Relaxed structures: monolayer BiOCl on TaN(110)

The learned potential PET-MAD placed the sheet on the contact. DFT then relaxed the sheet and the contact's outer planes.

The sheet on a slab of the contact (Bi16Cl16N54O16Ta54), relaxed in r2SCAN+rVV10:
156
Lattice="7.7029 0 0 0 15.4059 0 0 0 30.0051" pbc="T T F"
N 1.284 0.856 6.916
N 3.852 2.568 6.916
N 6.419 4.279 6.916
N 1.284 5.991 6.916
N 3.852 7.703 6.916
N 6.419 9.415 6.916
N 1.284 11.127 6.916
N 3.852 12.838 6.916
N 6.419 14.55 6.916
Ta 5.135 0.856 7.157
Ta 0 2.568 7.157
Ta 2.568 4.279 7.157
Ta 5.135 5.991 7.157
Ta 0 7.703 7.157
Ta 2.568 9.415 7.157
Ta 5.135 11.127 7.157
Ta 0 12.838 7.157
Ta 2.568 14.55 7.157
Ta 0 0 8.376
Ta 2.568 1.712 8.376
Ta 5.135 3.424 8.376
Ta 0 5.135 8.376
Ta 2.568 6.847 8.376
Ta 5.135 8.559 8.376
Ta 0 10.271 8.376
Ta 2.568 11.982 8.376
Ta 5.135 13.694 8.376
N 3.852 0 8.695
N 6.419 1.712 8.695
N 1.284 3.424 8.695
N 3.852 5.135 8.695
N 6.419 6.847 8.695
N 1.284 8.559 8.695
N 3.852 10.271 8.695
N 6.419 11.982 8.695
N 1.284 13.694 8.695
N 1.284 0.856 10.024
N 3.852 2.568 10.024
N 6.419 4.279 10.024
N 1.284 5.991 10.024
N 3.852 7.703 10.024
N 6.419 9.415 10.024
N 1.284 11.127 10.024
N 3.852 12.838 10.024
N 6.419 14.55 10.024
Ta 5.135 0.856 10.329
Ta 0 2.568 10.329
Ta 2.568 4.279 10.329
Ta 5.135 5.991 10.329
Ta 0 7.703 10.329
Ta 2.568 9.415 10.329
Ta 5.135 11.127 10.329
Ta 0 12.838 10.329
Ta 2.568 14.55 10.329
Ta 0 0 11.608
Ta 2.568 1.712 11.608
Ta 5.135 3.424 11.608
Ta 0 5.135 11.608
Ta 2.568 6.847 11.608
Ta 5.135 8.559 11.608
Ta 0 10.271 11.608
Ta 2.568 11.982 11.608
Ta 5.135 13.694 11.608
N 3.852 0 11.887
N 6.419 1.712 11.887
N 1.284 3.424 11.887
N 3.852 5.135 11.887
N 6.419 6.847 11.887
N 1.284 8.559 11.887
N 3.852 10.271 11.887
N 6.419 11.982 11.887
N 1.284 13.694 11.887
N 6.412 4.276 13.239
N 1.301 5.943 13.227
N 3.894 12.886 13.233
N 1.271 0.827 13.291
N 3.811 2.582 13.287
N 3.895 7.665 13.274
N 6.409 9.409 13.286
N 1.31 11.123 13.301
N 6.419 14.567 13.305
Ta 2.578 4.344 13.53
Ta 0.028 7.669 13.533
Ta 7.551 12.783 13.546
Ta 5.249 0.923 13.557
Ta 7.628 2.524 13.553
Ta 5.181 6.022 13.566
Ta 2.523 9.258 13.568
Ta 5.151 11.191 13.555
Ta 2.566 14.503 13.612
Ta 2.581 11.998 14.746
N 3.842 0.076 14.818
Ta 2.569 1.72 14.834
N 1.341 3.414 14.809
N 3.875 5.119 14.786
Ta 7.595 5.263 14.792
Ta 2.42 6.951 14.828
N 3.802 10.251 14.822
N 1.225 13.638 14.805
Ta 7.679 0.061 14.925
Ta 5.3 3.279 14.857
Ta 5.209 8.537 14.933
Ta 5.151 13.659 14.893
N 1.141 8.692 15.008
Ta 7.528 10.356 14.96
N 6.387 6.892 15.058
N 6.493 1.688 15.238
N 6.343 12.017 15.208
Cl 3.793 7.423 16.841
Cl 1.44 11.343 16.814
Cl 3.92 2.615 16.884
Cl 0.833 6.241 16.912
Bi 6.675 9.028 17.373
Cl 4.687 14.262 17.36
Cl 0.444 14.883 17.376
Cl 0.565 2.959 17.767
Cl 4.532 10.807 17.918
Bi 2.497 4.927 19.04
Bi 2.463 1.123 19.14
Bi 6.392 1.119 19.087
Bi 6.388 5.053 19.098
Bi 2.46 8.94 19.166
Bi 6.403 12.561 19.184
Bi 2.597 12.74 19.206
O 2.49 6.862 20.141
O 4.42 4.95 20.214
O 0.627 4.973 20.219
O 0.562 1.119 20.313
O 4.453 1.152 20.299
O 2.526 3.033 20.288
O 6.348 3.108 20.267
O 6.39 14.616 20.32
O 6.379 6.785 20.385
O 4.253 8.851 20.411
O 2.504 10.877 20.365
O 0.654 12.737 20.386
O 4.482 12.754 20.38
O 2.536 14.661 20.391
O 0.762 8.893 20.535
O 6.418 10.891 20.555
Bi 4.457 6.976 21.503
Bi 0.576 3.105 21.608
Bi 4.454 3.086 21.595
Bi 0.552 6.998 21.556
Bi 4.51 10.664 21.624
Bi 0.592 10.73 21.699
Bi 0.589 14.582 21.684
Bi 4.494 14.636 21.667
Cl 2.499 4.904 22.899
Cl 2.503 1.213 22.969
Cl 6.384 1.214 22.971
Cl 6.388 4.869 22.991
Cl 6.342 8.772 23.009
Cl 2.562 12.844 23.031
Cl 2.563 8.787 23.14
Cl 6.384 12.883 23.108

The sheet on a slab of the contact (Bi16Cl16N63O16Ta63), relaxed in r2SCAN+rVV10:
174
Lattice="7.7029 0 0 0 15.4059 0 0 0 31.6033" pbc="T T F"
N 3.852 0 7.014
N 6.419 1.712 7.014
N 1.284 3.424 7.014
N 3.852 5.135 7.014
N 6.419 6.847 7.014
N 1.284 8.559 7.014
N 3.852 10.271 7.014
N 6.419 11.982 7.014
N 1.284 13.694 7.014
Ta 0 0 7.128
Ta 2.568 1.712 7.128
Ta 5.135 3.424 7.128
Ta 0 5.135 7.128
Ta 2.568 6.847 7.128
Ta 5.135 8.559 7.128
Ta 0 10.271 7.128
Ta 2.568 11.982 7.128
Ta 5.135 13.694 7.128
N 1.284 0.856 8.513
N 3.852 2.568 8.513
N 6.419 4.279 8.513
N 1.284 5.991 8.513
N 3.852 7.703 8.513
N 6.419 9.415 8.513
N 1.284 11.127 8.513
N 3.852 12.838 8.513
N 6.419 14.55 8.513
Ta 5.135 0.856 8.551
Ta 0 2.568 8.551
Ta 2.568 4.279 8.551
Ta 5.135 5.991 8.551
Ta 0 7.703 8.551
Ta 2.568 9.415 8.551
Ta 5.135 11.127 8.551
Ta 0 12.838 8.551
Ta 2.568 14.55 8.551
Ta 0 0 10.037
Ta 2.568 1.712 10.037
Ta 5.135 3.424 10.037
Ta 0 5.135 10.037
Ta 2.568 6.847 10.037
Ta 5.135 8.559 10.037
Ta 0 10.271 10.037
Ta 2.568 11.982 10.037
Ta 5.135 13.694 10.037
N 3.852 0 10.265
N 6.419 1.712 10.265
N 1.284 3.424 10.265
N 3.852 5.135 10.265
N 6.419 6.847 10.265
N 1.284 8.559 10.265
N 3.852 10.271 10.265
N 6.419 11.982 10.265
N 1.284 13.694 10.265
N 1.284 0.856 11.575
N 3.852 2.568 11.575
N 6.419 4.279 11.575
N 1.284 5.991 11.575
N 3.852 7.703 11.575
N 6.419 9.415 11.575
N 1.284 11.127 11.575
N 3.852 12.838 11.575
N 6.419 14.55 11.575
Ta 5.135 0.856 11.912
Ta 0 2.568 11.912
Ta 2.568 4.279 11.912
Ta 5.135 5.991 11.912
Ta 0 7.703 11.912
Ta 2.568 9.415 11.912
Ta 5.135 11.127 11.912
Ta 0 12.838 11.912
Ta 2.568 14.55 11.912
Ta 0 0 13.185
Ta 2.568 1.712 13.185
Ta 5.135 3.424 13.185
Ta 0 5.135 13.185
Ta 2.568 6.847 13.185
Ta 5.135 8.559 13.185
Ta 0 10.271 13.185
Ta 2.568 11.982 13.185
Ta 5.135 13.694 13.185
N 3.852 0 13.505
N 6.419 1.712 13.505
N 1.284 3.424 13.505
N 3.852 5.135 13.505
N 6.419 6.847 13.505
N 1.284 8.559 13.505
N 3.852 10.271 13.505
N 6.419 11.982 13.505
N 1.284 13.694 13.505
N 6.405 4.275 14.834
N 1.287 5.953 14.793
N 3.892 12.882 14.809
N 1.278 0.837 14.883
N 3.799 2.572 14.875
N 3.886 7.661 14.868
N 6.407 9.418 14.868
N 1.324 11.131 14.876
N 6.42 14.574 14.884
Ta 2.567 4.35 15.111
Ta 0.03 7.666 15.136
Ta 5.234 0.919 15.174
Ta 7.627 2.53 15.166
Ta 5.162 6.016 15.159
Ta 2.531 9.253 15.156
Ta 5.115 11.176 15.171
Ta 7.578 12.809 15.159
Ta 2.58 14.506 15.175
Ta 2.591 11.988 16.346
N 3.818 0.073 16.425
N 1.345 3.417 16.426
N 3.869 5.114 16.389
Ta 7.614 5.251 16.397
Ta 2.402 6.931 16.438
N 3.801 10.235 16.445
N 1.249 13.65 16.393
Ta 7.677 0.07 16.512
Ta 2.583 1.75 16.461
Ta 5.293 3.279 16.474
Ta 5.221 8.531 16.522
Ta 7.551 10.347 16.54
Ta 5.148 13.651 16.472
N 6.393 6.876 16.64
N 1.149 8.686 16.604
N 6.487 1.688 16.839
N 6.356 12.002 16.762
Cl 3.803 7.425 18.428
Cl 1.435 11.34 18.404
Cl 3.923 2.603 18.501
Cl 0.829 6.243 18.526
Cl 4.698 14.226 18.942
Bi 6.673 9.045 18.959
Cl 0.434 14.861 18.959
Cl 0.57 2.927 19.362
Cl 4.531 10.789 19.508
Bi 2.5 4.896 20.628
Bi 2.464 1.089 20.732
Bi 6.393 1.084 20.681
Bi 6.391 5.011 20.683
Bi 2.462 8.912 20.765
Bi 6.406 12.528 20.786
Bi 2.597 12.711 20.808
O 2.495 6.832 21.73
O 0.632 4.939 21.81
O 4.423 4.917 21.802
O 0.563 1.085 21.906
O 4.453 1.118 21.893
O 2.529 3.001 21.877
O 6.35 3.074 21.857
O 6.391 14.584 21.918
O 6.382 6.754 21.968
O 4.256 8.823 22.003
O 2.506 10.846 21.963
O 0.656 12.706 21.986
O 4.483 12.723 21.979
O 2.537 14.629 21.99
O 0.765 8.861 22.128
O 6.419 10.857 22.151
Bi 4.463 6.943 23.088
Bi 0.553 6.963 23.144
Bi 0.58 3.075 23.197
Bi 4.455 3.054 23.185
Bi 4.512 10.632 23.222
Bi 0.593 10.695 23.297
Bi 0.59 14.553 23.283
Bi 4.495 14.606 23.265
Cl 2.502 4.873 24.489
Cl 2.505 1.183 24.564
Cl 6.385 1.184 24.564
Cl 6.391 4.838 24.58
Cl 6.345 8.738 24.6
Cl 2.562 12.811 24.628
Cl 2.565 8.755 24.731
Cl 6.386 12.85 24.704
